Relaxed crystal structures

SrAl2S4 (I4/m), relaxed in r2SCAN:
{"group": "I4/m", "cell": {"a": 7.676, "c": 5.861}, "sites": [["Sr", "2a", 0, 0, 0], ["Al", "4d", 0, 0.5, 0.25], ["S", "8h", 0.169, 0.3532, 0]]}

SrAl2S4 (I-42d), relaxed in r2SCAN:
{"group": "I-42d", "cell": {"a": 5.038, "c": 26.111}, "sites": [["Sr", "4a", 0, 0, 0], ["Al", "8d", 0.2628, 0.25, 0.125], ["S", "8c", 0, 0, 0.1767], ["S", "8c", 0, 0, 0.3201]]}

SrAl2S4 (I-4), relaxed in r2SCAN:
{"group": "I-4", "cell": {"a": 6.503, "c": 8.067}, "sites": [["Sr", "2a", 0, 0, 0], ["Al", "2b", 0, 0, 0.5], ["Al", "2c", 0, 0.5, 0.25], ["S", "8g", 0.2724, 0.3201, 0.1524]]}

SrAl2S4 (P21), relaxed in r2SCAN:
{"group": "P2_1", "cell": {"a": 6.247, "b": 9.294, "c": 6.083, "beta": 100.57}, "sites": [["Sr", "2a", 0.5834, 0.125, 0.1675], ["Al", "2a", 0.0907, 0.1364, 0.6733], ["Al", "2a", 0.9053, 0.8724, 0.8305], ["S", "2a", 0.2359, 0.3304, 0.8597], ["S", "2a", 0.8583, 0.6523, 0.6793], ["S", "2a", 0.2538, 0.9347, 0.8345], ["S", "2a", 0.7417, 0.0812, 0.6907]]}

SrAl2S4 (P21/c), relaxed in r2SCAN:
{"group": "P2_1/c", "cell": {"a": 7.357, "b": 7.641, "c": 6.763, "beta": 109.34}, "sites": [["Sr", "2d", 0.5, 0, 0.5], ["Al", "4e", 0.1304, 0.1315, 0.9814], ["S", "4e", 0.2811, 0.3198, 0.2443], ["S", "4e", 0.1902, 0.8582, 0.1134]]}
